Relaxed structures: I4/mmm ZrH2(101) on P4/mbm Hf3Ge2(110)

12 cells of ZrH2(101) on 3 of Hf3Ge2(110), with [010] along [1-10]; the film is strained by −2.4% and −4.8% in the plane and +3.5% along its normal. The learned potential PET-MAD placed the film on the substrate, for up to three pairs of terminations. DFT then relaxed up to 6 Å on each side of the interface, with the rest of the substrate held and the rest of the film rigid, and the same atoms of each slab alone.

The interface (36 Ge, 96 H, 54 Hf and 48 Zr atoms), relaxed in r2SCAN+rVV10:
234
Lattice="0 10.0244 0 -11.0524 0 0 0 0 38.4" pbc="T T F"
Ge -7.373 6.229 6.504
Ge -3.689 6.229 6.504
Ge -0.005 6.229 6.504
Ge -7.372 8.806 6.504
Ge -3.688 8.806 6.504
Ge -0.004 8.806 6.504
Hf -9.216 0.672 6.762
Hf -5.532 0.672 6.762
Hf -1.848 0.672 6.762
Hf -9.215 4.337 6.76
Hf -5.531 4.337 6.76
Hf -1.846 4.337 6.76
Ge -7.372 2.505 7.689
Ge -3.687 2.505 7.689
Ge -0.003 2.505 7.689
Hf -9.213 7.516 8.141
Hf -5.529 7.516 8.141
Hf -1.845 7.516 8.141
Hf -7.37 0.011 9.077
Hf -3.686 0.011 9.077
Hf -0.002 0.011 9.077
Hf -7.372 5.001 9.078
Hf -3.688 5.001 9.078
Hf -0.004 5.001 9.078
Hf -9.212 2.508 9.819
Hf -5.528 2.508 9.819
Hf -1.844 2.508 9.819
Ge -7.368 7.518 10.222
Ge -3.684 7.518 10.222
Ge 0 7.518 10.222
Ge -7.368 1.198 11.561
Ge -3.684 1.198 11.561
Ge 0 1.198 11.561
Ge -7.368 3.815 11.561
Ge -3.684 3.815 11.561
Ge 0 3.815 11.561
Hf -9.21 5.814 11.561
Hf -5.526 5.814 11.561
Hf -1.842 5.814 11.561
Hf -9.21 9.222 11.561
Hf -5.526 9.222 11.561
Hf -1.842 9.222 11.561
Ge -7.368 7.518 12.869
Ge -3.684 7.518 12.869
Ge 0 7.518 12.869
Hf -9.21 2.506 13.264
Hf -5.526 2.506 13.264
Hf -1.842 2.506 13.264
Hf -7.368 0 14.067
Hf -3.684 0 14.067
Hf 0 0 14.067
Hf -7.368 5.012 14.067
Hf -3.684 5.012 14.067
Hf 0 5.012 14.067
Hf -9.21 7.518 14.869
Hf -5.526 7.518 14.869
Hf -1.842 7.518 14.869
Ge -7.367 2.533 15.229
Ge -3.678 2.496 15.273
Ge -0.008 2.49 15.266
Hf -9.172 0.795 16.534
Hf -5.539 0.82 16.541
Hf -1.866 0.77 16.623
Hf -9.256 4.248 16.564
Hf -5.476 4.243 16.575
Hf -1.858 4.161 16.599
Ge -7.35 6.162 16.588
Ge -3.652 6.21 16.645
Ge -0.082 6.173 16.601
Ge -7.346 8.823 16.552
Ge -3.714 8.836 16.643
Ge -0.009 8.865 16.607
Ge -7.376 2.635 17.748
Ge -10.999 2.43 17.841
Ge -3.722 2.452 17.904
Hf -9.231 7.476 18.038
Hf -5.57 7.51 18.278
Hf -1.827 7.556 18.34
Hf -7.28 0.182 18.953
Hf -0.273 4.827 19.218
Hf -3.433 4.868 19.237
Hf -3.995 10.018 19.318
Hf -7.47 5.226 19.403
Hf -10.606 9.935 19.36
Hf -1.768 2.111 19.715
Hf -9.109 2.661 19.708
Hf -5.695 2.731 19.719
Ge -10.84 7.258 20.178
Ge -3.81 7.354 20.243
Ge -7.777 7.935 20.196
H -3.821 3.597 21.098
H -0.97 5.112 21.304
H -9.524 0.108 21.358
H -3.843 0.107 21.441
H -6.685 5.253 21.428
H -6.435 1.928 21.459
H -1.127 1.902 21.596
H -9.302 3.378 21.579
H -0.997 8.582 21.845
H -9.257 6.87 21.953
H -6.54 8.495 22.038
Zr -7.487 0.185 22.092
Zr -4.703 5.235 22.149
Zr -1.867 6.833 22.115
Zr -10.158 5.174 22.202
Zr -1.944 0.186 22.28
Zr -10.291 1.759 22.315
Zr -4.589 1.85 22.29
Zr -7.42 3.507 22.298
Zr -1.941 3.625 22.27
Zr -10.194 8.534 22.466
Zr -4.665 8.555 22.474
Zr -7.425 6.808 22.561
H -3.718 6.842 22.805
H -5.614 0.251 23.084
H -8.336 1.807 23.081
H -2.743 1.898 23.135
H -5.509 3.547 23.086
H -0.043 3.516 23.093
H -2.81 5.226 23.056
H -0.042 6.796 23.132
H -2.729 8.533 23.118
H -0.101 0.159 23.184
H -8.349 5.106 23.175
H -5.538 6.828 23.179
H -8.287 8.582 23.198
H -7.377 0.174 24.428
H -1.868 0.186 24.433
H -10.161 1.836 24.44
H -4.633 1.86 24.42
H -7.396 3.5 24.435
H -1.864 3.511 24.416
H -10.165 5.159 24.403
H -4.612 5.204 24.387
H -1.86 6.85 24.378
H -10.15 8.533 24.542
H -4.6 8.505 24.529
H -7.39 6.843 24.617
Zr -5.502 0.192 25.224
Zr -8.266 1.824 25.201
Zr -2.755 1.852 25.218
Zr -11.042 3.508 25.215
Zr -5.502 3.531 25.193
Zr -2.73 5.172 25.195
Zr -11.048 6.83 25.218
Zr -2.703 8.523 25.238
Zr -0.001 0.188 25.252
Zr -8.308 5.153 25.262
Zr -5.49 6.832 25.285
Zr -8.255 8.557 25.268
H -9.157 0.187 26.043
H -3.611 0.17 26.037
H -6.38 1.861 26.021
H -0.873 1.853 26.04
H -9.161 3.477 26.033
H -3.623 3.521 26.027
H -6.397 5.167 26.042
H -0.863 5.17 26.031
H -3.589 6.846 26.021
H -9.158 6.855 26.046
H -6.36 8.532 26.047
H -0.838 8.513 26.046
H -10.965 0.167 27.371
H -5.439 0.167 27.371
H -8.202 1.837 27.371
H -2.676 1.837 27.371
H -10.965 3.508 27.371
H -5.439 3.508 27.371
H -8.202 5.179 27.371
H -2.676 5.179 27.371
H -10.965 6.849 27.371
H -5.439 6.849 27.371
H -8.202 8.52 27.371
H -2.676 8.52 27.371
Zr -9.067 0.167 28.137
Zr -3.541 0.167 28.137
Zr -6.304 1.837 28.137
Zr -0.778 1.837 28.137
Zr -9.067 3.508 28.137
Zr -3.541 3.508 28.137
Zr -6.304 5.179 28.137
Zr -0.778 5.179 28.137
Zr -9.067 6.849 28.137
Zr -3.541 6.849 28.137
Zr -6.304 8.52 28.137
Zr -0.778 8.52 28.137
H -7.158 0.165 28.983
H -1.632 0.165 28.983
H -9.921 1.836 28.983
H -4.395 1.836 28.983
H -7.158 3.507 28.983
H -1.632 3.507 28.983
H -9.921 5.177 28.983
H -4.395 5.177 28.983
H -7.158 6.848 28.983
H -1.632 6.848 28.983
H -9.921 8.519 28.983
H -4.395 8.519 28.983
H -8.873 0.161 30.295
H -3.347 0.161 30.295
H -6.11 1.832 30.295
H -0.584 1.832 30.295
H -8.873 3.502 30.295
H -3.347 3.502 30.295
H -6.11 5.173 30.295
H -0.584 5.173 30.295
H -8.873 6.844 30.295
H -3.347 6.844 30.295
H -6.11 8.515 30.295
H -0.584 8.515 30.295
Zr -6.972 0.162 31.038
Zr -1.446 0.162 31.038
Zr -9.736 1.833 31.038
Zr -4.209 1.833 31.038
Zr -6.972 3.503 31.038
Zr -1.446 3.503 31.038
Zr -9.736 5.174 31.038
Zr -4.209 5.174 31.038
Zr -6.972 6.845 31.038
Zr -1.446 6.845 31.038
Zr -9.736 8.515 31.038
Zr -4.209 8.515 31.038
H -10.625 0.163 31.97
H -5.098 0.163 31.97
H -7.862 1.833 31.97
H -2.335 1.833 31.97
H -10.625 3.504 31.97
H -5.098 3.504 31.97
H -7.862 5.175 31.97
H -2.335 5.175 31.97
H -10.625 6.846 31.97
H -5.098 6.846 31.97
H -7.862 8.516 31.97
H -2.335 8.516 31.97

The strained slab of I4/mmm ZrH2(101) alone (96 H and 48 Zr atoms), relaxed in r2SCAN+rVV10:
144
Lattice="0 10.0244 0 -11.0524 0 0 0 0 24" pbc="T T F"
H -9.458 0.142 6.696
H -3.932 0.142 6.696
H -6.695 1.812 6.696
H -1.169 1.812 6.696
H -9.458 3.483 6.696
H -3.932 3.483 6.696
H -6.695 5.154 6.696
H -1.169 5.154 6.696
H -9.458 6.824 6.696
H -3.932 6.825 6.696
H -6.695 8.495 6.696
H -1.169 8.495 6.696
Zr -7.587 0.142 7.629
Zr -2.061 0.142 7.629
Zr -10.35 1.813 7.629
Zr -4.824 1.813 7.629
Zr -7.587 3.483 7.629
Zr -2.061 3.483 7.629
Zr -10.35 5.154 7.629
Zr -4.824 5.154 7.629
Zr -7.587 6.825 7.629
Zr -2.061 6.825 7.629
Zr -10.35 8.496 7.629
Zr -4.824 8.495 7.629
H -5.693 0.142 8.389
H -0.167 0.142 8.389
H -8.457 1.813 8.389
H -2.93 1.813 8.389
H -5.693 3.484 8.389
H -0.167 3.484 8.389
H -8.456 5.155 8.389
H -2.93 5.155 8.389
H -5.693 6.825 8.389
H -0.167 6.825 8.389
H -8.457 8.496 8.389
H -2.93 8.496 8.389
H -7.477 0.149 9.683
H -1.951 0.149 9.683
H -10.24 1.82 9.683
H -4.714 1.82 9.683
H -7.477 3.491 9.683
H -1.951 3.491 9.683
H -10.24 5.161 9.683
H -4.714 5.161 9.683
H -7.477 6.832 9.683
H -1.951 6.832 9.683
H -10.24 8.503 9.683
H -4.714 8.503 9.683
Zr -5.578 0.151 10.528
Zr -0.052 0.151 10.528
Zr -8.341 1.821 10.528
Zr -2.815 1.821 10.528
Zr -5.578 3.492 10.528
Zr -0.051 3.492 10.528
Zr -8.341 5.163 10.528
Zr -2.814 5.163 10.528
Zr -5.578 6.834 10.528
Zr -0.051 6.834 10.528
Zr -8.341 8.504 10.528
Zr -2.815 8.504 10.528
H -9.206 0.152 11.324
H -3.679 0.152 11.324
H -6.442 1.823 11.324
H -0.916 1.823 11.324
H -9.206 3.493 11.324
H -3.679 3.493 11.324
H -6.442 5.164 11.324
H -0.916 5.164 11.324
H -9.206 6.835 11.324
H -3.679 6.835 11.324
H -6.442 8.505 11.324
H -0.916 8.505 11.324
H -10.945 0.161 12.659
H -5.418 0.161 12.659
H -8.181 1.831 12.659
H -2.655 1.831 12.659
H -10.945 3.502 12.659
H -5.418 3.502 12.659
H -8.181 5.173 12.659
H -2.655 5.173 12.659
H -10.945 6.843 12.659
H -5.418 6.843 12.659
H -8.181 8.514 12.659
H -2.655 8.514 12.659
Zr -9.047 0.161 13.425
Zr -3.521 0.161 13.425
Zr -6.284 1.831 13.425
Zr -0.757 1.831 13.425
Zr -9.047 3.502 13.425
Zr -3.521 3.502 13.425
Zr -6.284 5.173 13.425
Zr -0.757 5.173 13.425
Zr -9.047 6.843 13.425
Zr -3.521 6.843 13.425
Zr -6.284 8.514 13.425
Zr -0.757 8.514 13.425
H -7.138 0.159 14.271
H -1.612 0.159 14.271
H -9.901 1.83 14.271
H -4.375 1.83 14.271
H -7.138 3.501 14.271
H -1.612 3.501 14.271
H -9.901 5.171 14.271
H -4.375 5.171 14.271
H -7.138 6.842 14.271
H -1.612 6.842 14.271
H -9.901 8.513 14.271
H -4.375 8.513 14.271
H -8.853 0.155 15.583
H -3.327 0.155 15.583
H -6.09 1.826 15.583
H -0.564 1.826 15.583
H -8.853 3.496 15.583
H -3.327 3.496 15.583
H -6.09 5.167 15.583
H -0.564 5.167 15.583
H -8.853 6.838 15.583
H -3.327 6.838 15.583
H -6.09 8.509 15.583
H -0.564 8.509 15.583
Zr -6.952 0.156 16.326
Zr -1.426 0.156 16.326
Zr -9.715 1.826 16.326
Zr -4.189 1.826 16.326
Zr -6.952 3.497 16.326
Zr -1.426 3.497 16.326
Zr -9.715 5.168 16.326
Zr -4.189 5.168 16.326
Zr -6.952 6.839 16.326
Zr -1.426 6.839 16.326
Zr -9.715 8.509 16.326
Zr -4.189 8.509 16.326
H -10.604 0.157 17.258
H -5.078 0.157 17.258
H -7.841 1.827 17.258
H -2.315 1.827 17.258
H -10.604 3.498 17.258
H -5.078 3.498 17.258
H -7.841 5.169 17.258
H -2.315 5.169 17.258
H -10.604 6.84 17.258
H -5.078 6.84 17.258
H -7.841 8.51 17.258
H -2.315 8.51 17.258

The interface (36 Ge, 96 H, 54 Hf and 48 Zr atoms), relaxed in r2SCAN+rVV10:
234
Lattice="0 10.0244 0 -11.0524 0 0 0 0 40.32" pbc="T T F"
Ge -7.372 7.519 7.228
Ge -3.688 7.519 7.228
Ge -0.004 7.519 7.228
Hf -9.214 2.506 7.723
Hf -5.53 2.506 7.723
Hf -1.846 2.506 7.723
Hf -11.05 5.011 8.334
Hf -7.366 5.011 8.334
Hf -3.682 5.011 8.334
Hf -7.372 10.022 8.332
Hf -3.688 10.022 8.332
Hf -0.004 10.022 8.332
Hf -9.211 7.52 9.27
Hf -5.527 7.52 9.27
Hf -1.843 7.52 9.27
Ge -7.37 2.506 9.628
Ge -3.686 2.506 9.628
Ge -0.002 2.506 9.628
Hf -9.21 0.803 10.912
Hf -5.526 0.803 10.912
Hf -1.842 0.803 10.912
Hf -9.211 4.212 10.915
Hf -5.527 4.212 10.915
Hf -1.843 4.212 10.915
Ge -7.369 6.189 10.918
Ge -3.685 6.189 10.918
Ge -0.001 6.189 10.918
Ge -7.368 8.848 10.917
Ge -3.683 8.848 10.917
Ge 0.001 8.848 10.917
Ge -7.368 2.506 12.221
Ge -3.684 2.506 12.221
Ge 0 2.506 12.221
Hf -9.21 7.518 12.617
Hf -5.526 7.518 12.617
Hf -1.842 7.518 12.617
Hf -7.368 0 13.419
Hf -3.684 0 13.419
Hf 0 0 13.419
Hf -7.368 5.012 13.419
Hf -3.684 5.012 13.419
Hf 0 5.012 13.419
Hf -9.21 2.506 14.222
Hf -5.526 2.506 14.222
Hf -1.842 2.506 14.222
Ge -7.368 7.518 14.617
Ge -3.684 7.518 14.617
Ge 0 7.518 14.617
Ge -7.368 1.198 15.925
Ge -3.684 1.198 15.925
Ge 0 1.198 15.925
Ge -7.368 3.815 15.925
Ge -3.684 3.815 15.925
Ge 0 3.815 15.925
Hf -9.21 5.814 15.925
Hf -5.526 5.814 15.925
Hf -1.842 5.814 15.925
Hf -9.21 9.222 15.925
Hf -5.526 9.222 15.925
Hf -1.842 9.222 15.925
Ge -11.028 7.525 17.245
Ge -7.392 7.514 17.248
Ge -3.686 7.519 17.268
Hf -5.526 2.501 17.617
Hf -1.839 2.502 17.624
Hf -9.214 2.498 17.652
Hf -3.676 0.011 18.381
Hf -11.004 5.021 18.431
Hf -7.41 4.999 18.419
Hf -3.684 5.019 18.405
Hf -7.362 10.005 18.454
Hf -0.017 10.01 18.464
Hf -5.602 7.498 19.282
Hf -1.768 7.487 19.286
Hf -9.211 7.606 19.328
Ge -7.3 2.485 19.696
Ge -3.69 2.538 19.686
Ge -0.047 2.49 19.698
Hf -5.412 0.785 20.807
Hf -1.964 0.814 20.817
Hf -9.196 4.034 20.81
Hf -5.457 4.317 20.765
Hf -1.909 4.314 20.776
Ge -3.672 8.782 20.757
Hf -9.183 0.794 20.866
Ge -7.457 6.102 20.903
Ge -3.687 6.286 20.866
Ge -10.937 6.128 20.966
Ge -7.317 8.858 21.071
Ge -0.047 8.913 21.089
H -5.597 1.971 22.555
H -2.666 3.779 22.639
H -2.602 0.478 22.748
H -8.361 3.72 22.706
H -5.485 5.2 22.684
H -8.397 0.539 22.779
H -11.003 2.001 22.762
H -5.477 8.836 22.939
H -8.253 7.097 22.974
H -2.778 7.112 23.011
Zr -6.31 7.074 23.287
Zr -3.66 2.116 23.395
H -11.032 5.374 23.437
Zr -0.887 7.037 23.433
Zr -9.124 8.755 23.444
Zr -6.438 3.627 23.538
Zr -0.847 3.656 23.536
Zr -3.632 5.38 23.512
Zr -9.138 5.459 23.484
Zr -3.63 8.857 23.493
Zr -6.494 0.375 23.59
Zr -0.777 0.388 23.607
Zr -9.222 2.124 23.654
H -10.992 8.7 23.659
H -4.542 0.467 24.323
H -1.799 2.043 24.34
H -4.538 3.709 24.315
H -7.218 5.418 24.256
H -1.768 5.38 24.339
H -10.023 7.088 24.302
H -4.51 7.096 24.261
H -7.263 8.674 24.319
H -1.768 8.737 24.321
H -9.967 0.39 24.398
H -7.322 2.04 24.378
H -10.041 3.8 24.396
H -3.584 2.065 25.571
H -6.338 3.736 25.639
H -3.595 5.402 25.644
H -6.342 7.07 25.563
H -0.817 7.075 25.626
H -9.109 8.737 25.629
H -6.34 0.396 25.689
H -0.82 0.381 25.711
H -9.105 2.064 25.736
H -0.832 3.755 25.669
H -9.107 5.402 25.657
H -3.589 8.748 25.657
Zr -4.453 0.393 26.425
Zr -1.719 2.073 26.437
Zr -4.46 3.727 26.419
Zr -7.214 5.418 26.411
Zr -1.719 5.42 26.432
Zr -9.99 7.064 26.415
Zr -4.482 7.073 26.409
Zr -7.221 8.725 26.409
Zr -1.717 8.734 26.443
Zr -9.985 0.378 26.461
Zr -7.211 2.075 26.459
Zr -9.997 3.744 26.455
H -8.086 0.381 27.239
H -2.576 0.391 27.239
H -10.878 2.059 27.245
H -5.325 2.063 27.236
H -2.583 3.742 27.237
H -8.095 3.752 27.239
H -10.877 5.412 27.23
H -5.335 5.4 27.229
H -8.102 7.07 27.223
H -2.599 7.075 27.238
H -10.871 8.731 27.227
H -5.337 8.747 27.229
H -9.92 0.388 28.571
H -4.394 0.388 28.571
H -7.157 2.059 28.571
H -1.631 2.059 28.571
H -9.92 3.73 28.571
H -4.394 3.73 28.571
H -7.157 5.4 28.571
H -1.631 5.4 28.571
H -9.92 7.071 28.571
H -4.394 7.071 28.571
H -7.157 8.742 28.571
H -1.631 8.742 28.571
Zr -8.022 0.388 29.337
Zr -2.496 0.388 29.337
Zr -10.786 2.059 29.337
Zr -5.259 2.059 29.337
Zr -8.022 3.73 29.337
Zr -2.496 3.73 29.337
Zr -10.786 5.4 29.337
Zr -5.259 5.4 29.337
Zr -8.022 7.071 29.337
Zr -2.496 7.071 29.337
Zr -10.786 8.742 29.337
Zr -5.259 8.742 29.337
H -6.114 0.387 30.183
H -0.587 0.387 30.183
H -8.877 2.058 30.183
H -3.35 2.058 30.183
H -6.114 3.728 30.183
H -0.587 3.728 30.183
H -8.877 5.399 30.183
H -3.35 5.399 30.183
H -6.114 7.07 30.183
H -0.587 7.07 30.183
H -8.877 8.74 30.183
H -3.35 8.74 30.183
H -7.828 0.383 31.495
H -2.302 0.383 31.495
H -10.591 2.053 31.495
H -5.065 2.053 31.495
H -7.828 3.724 31.495
H -2.302 3.724 31.495
H -10.591 5.395 31.495
H -5.065 5.395 31.495
H -7.828 7.066 31.495
H -2.302 7.066 31.495
H -10.591 8.736 31.495
H -5.065 8.736 31.495
Zr -5.928 0.383 32.238
Zr -0.401 0.383 32.238
Zr -8.691 2.054 32.238
Zr -3.164 2.054 32.238
Zr -5.928 3.725 32.238
Zr -0.401 3.725 32.238
Zr -8.691 5.396 32.238
Zr -3.164 5.396 32.238
Zr -5.928 7.066 32.238
Zr -0.401 7.066 32.238
Zr -8.691 8.737 32.238
Zr -3.164 8.737 32.238
H -9.58 0.384 33.17
H -4.053 0.384 33.17
H -6.817 2.055 33.17
H -1.29 2.055 33.17
H -9.58 3.726 33.17
H -4.053 3.726 33.17
H -6.817 5.397 33.17
H -1.29 5.397 33.17
H -9.58 7.067 33.17
H -4.053 7.067 33.17
H -6.817 8.738 33.17
H -1.29 8.738 33.17

The interface (36 Ge, 96 H, 54 Hf and 48 Zr atoms), relaxed in r2SCAN+rVV10:
234
Lattice="0 10.0244 0 -11.0524 0 0 0 0 40.32" pbc="T T F"
Ge -7.372 6.208 6.956
Ge -3.688 6.208 6.956
Ge -0.004 6.208 6.956
Hf -9.215 4.265 7.124
Hf -5.531 4.265 7.124
Hf -1.847 4.265 7.124
Ge -7.372 2.518 8.103
Ge -3.688 2.518 8.103
Ge -0.004 2.518 8.103
Hf -9.214 7.418 8.551
Hf -5.53 7.418 8.551
Hf -1.846 7.418 8.551
Hf -7.371 0.011 9.263
Hf -3.687 0.011 9.263
Hf -0.003 0.011 9.263
Hf -7.372 5.006 9.454
Hf -3.688 5.006 9.454
Hf -0.004 5.006 9.454
Hf -9.212 2.497 10.151
Hf -5.528 2.497 10.151
Hf -1.844 2.497 10.151
Ge -7.37 7.544 10.538
Ge -3.686 7.544 10.538
Ge -0.002 7.544 10.538
Ge -7.369 1.187 11.844
Ge -3.685 1.187 11.844
Ge -0.001 1.187 11.844
Hf -9.211 9.232 11.841
Hf -5.527 9.232 11.841
Hf -1.843 9.232 11.841
Ge -7.367 3.802 11.886
Ge -3.683 3.802 11.886
Ge 0.001 3.802 11.886
Hf -9.21 5.837 11.894
Hf -5.526 5.837 11.894
Hf -1.842 5.837 11.894
Ge -7.368 7.518 13.169
Ge -3.684 7.518 13.169
Ge 0 7.518 13.169
Hf -9.21 2.506 13.564
Hf -5.526 2.506 13.564
Hf -1.842 2.506 13.564
Hf -7.368 0 14.366
Hf -3.684 0 14.366
Hf 0 0 14.366
Hf -7.368 5.012 14.366
Hf -3.684 5.012 14.366
Hf 0 5.012 14.366
Hf -9.21 7.518 15.168
Hf -5.526 7.518 15.168
Hf -1.842 7.518 15.168
Ge -7.368 2.506 15.564
Ge -3.684 2.506 15.564
Ge 0 2.506 15.564
Ge -7.364 6.235 16.796
Hf -9.222 0.803 16.92
Hf -5.495 0.789 16.912
Hf -1.863 0.781 16.895
Hf -9.226 4.181 16.881
Hf -5.493 4.188 16.873
Hf -1.863 4.193 16.878
Ge -3.676 6.219 16.873
Ge -0.009 6.218 16.853
Ge -3.681 8.832 16.915
Ge -0.008 8.843 16.911
Ge -7.365 8.857 16.891
Ge -7.296 2.477 18.176
Ge -0.111 2.462 18.209
Ge -3.655 2.45 18.301
Hf -9.19 7.501 18.542
Hf -5.539 7.508 18.55
Hf -1.848 7.519 18.61
Hf -7.335 5.054 19.171
Hf -3.644 4.985 19.344
Hf -0.068 5.008 19.294
Hf -7.389 0.005 19.441
Hf -3.627 10.009 19.605
Hf -0.049 10.018 19.564
Hf -9.242 2.483 20.011
Hf -5.556 2.397 20.341
Hf -1.785 2.417 20.451
Ge -3.748 7.52 20.647
Ge -11.024 7.568 20.615
Ge -7.315 7.671 20.669
Ge -7.491 3.827 21.423
Hf -9.145 5.887 21.427
Hf -5.59 5.716 21.515
Ge -10.877 3.825 21.745
Hf -1.833 5.829 21.679
Ge -3.665 3.778 21.829
H -9.162 0.007 22.73
H -1.029 1.712 22.716
H -6.189 1.781 22.681
H -3.531 10.012 22.735
H -6.284 8.358 23.026
H -0.974 8.231 23.108
H -3.281 6.566 23.212
H -9.114 6.616 23.259
Zr -7.225 0.082 23.427
H -6.154 5.112 23.369
Zr -10.083 1.678 23.466
H -0.922 5.223 23.469
Zr -1.709 0.018 23.629
Zr -4.391 1.648 23.613
Zr -4.376 8.314 23.58
Zr -10.074 8.379 23.592
H -9.074 3.346 23.692
Zr -7.142 3.346 23.901
Zr -1.675 3.361 23.871
Zr -7.186 6.81 23.906
Zr -10.041 4.982 24.142
Zr -4.324 5.059 24.179
H -10.872 0.044 24.431
H -8.152 1.62 24.41
H -3.525 3.267 24.351
Zr -1.681 6.835 24.364
H -8.152 8.511 24.44
H -5.338 10.014 24.375
H -2.542 1.605 24.549
H -10.887 3.24 24.709
H -5.306 3.309 24.689
H -8.051 5.048 24.74
H -5.279 6.801 24.71
H -2.653 8.539 24.664
H -10.771 6.794 24.777
H -2.45 5.039 24.887
H -7.208 0.037 25.747
H -1.675 0.034 25.847
H -9.939 1.676 25.836
H -4.407 1.683 25.849
H -9.909 8.397 25.845
H -4.403 8.419 25.887
H -7.154 3.34 26.039
H -1.619 3.323 26.02
H -7.12 6.73 25.998
H -9.864 5.037 26.186
H -4.362 5.016 26.217
H -1.593 6.718 26.335
Zr -10.84 0.013 26.641
Zr -5.344 0.041 26.629
Zr -8.075 1.651 26.687
Zr -2.54 1.652 26.724
Zr -8.041 8.419 26.672
Zr -10.777 3.307 26.785
Zr -5.283 3.309 26.809
Zr -7.962 5.032 26.814
Zr -5.235 6.769 26.793
Zr -2.56 8.447 26.809
Zr -2.467 4.99 26.898
Zr -10.706 6.756 26.855
H -8.956 0.013 27.515
H -3.477 0.057 27.541
H -0.644 1.649 27.537
H -6.191 1.654 27.547
H -6.168 8.417 27.537
H -8.881 3.342 27.569
H -3.387 3.312 27.579
H -6.089 5.044 27.597
H -0.552 5.029 27.609
H -8.824 6.734 27.584
H -3.364 6.716 27.615
H -0.627 8.415 27.575
H -10.717 0.014 28.907
H -5.191 0.014 28.907
H -7.954 1.685 28.907
H -2.428 1.685 28.907
H -10.717 3.356 28.907
H -5.191 3.356 28.907
H -7.954 5.026 28.907
H -2.428 5.026 28.907
H -10.717 6.697 28.907
H -5.191 6.697 28.907
H -7.954 8.368 28.907
H -2.428 8.368 28.907
Zr -8.819 0.014 29.673
Zr -3.293 0.014 29.673
Zr -6.056 1.685 29.673
Zr -0.53 1.685 29.673
Zr -8.819 3.355 29.673
Zr -3.293 3.355 29.673
Zr -6.056 5.026 29.673
Zr -0.53 5.026 29.673
Zr -8.819 6.697 29.673
Zr -3.293 6.697 29.673
Zr -6.056 8.368 29.673
Zr -0.53 8.368 29.673
H -6.91 0.013 30.519
H -1.384 0.013 30.519
H -9.673 1.683 30.519
H -4.147 1.683 30.519
H -6.91 3.354 30.519
H -1.384 3.354 30.519
H -9.673 5.025 30.519
H -4.147 5.025 30.519
H -6.91 6.695 30.519
H -1.384 6.695 30.519
H -9.673 8.366 30.519
H -4.147 8.366 30.519
H -8.625 0.008 31.831
H -3.099 0.008 31.831
H -5.862 1.679 31.831
H -0.336 1.679 31.831
H -8.625 3.35 31.831
H -3.099 3.35 31.831
H -5.862 5.021 31.831
H -0.336 5.021 31.831
H -8.625 6.691 31.831
H -3.099 6.691 31.831
H -5.862 8.362 31.831
H -0.336 8.362 31.831
Zr -6.724 0.009 32.574
Zr -1.198 0.009 32.574
Zr -9.487 1.68 32.574
Zr -3.961 1.68 32.574
Zr -6.724 3.351 32.574
Zr -1.198 3.351 32.574
Zr -9.487 5.021 32.574
Zr -3.961 5.021 32.574
Zr -6.724 6.692 32.574
Zr -1.198 6.692 32.574
Zr -9.487 8.363 32.574
Zr -3.961 8.363 32.574
H -10.376 0.01 33.507
H -4.85 0.01 33.507
H -7.613 1.681 33.507
H -2.087 1.681 33.507
H -10.376 3.352 33.507
H -4.85 3.352 33.507
H -7.613 5.022 33.507
H -2.087 5.022 33.507
H -10.376 6.693 33.507
H -4.85 6.693 33.507
H -7.613 8.364 33.507
H -2.087 8.364 33.507
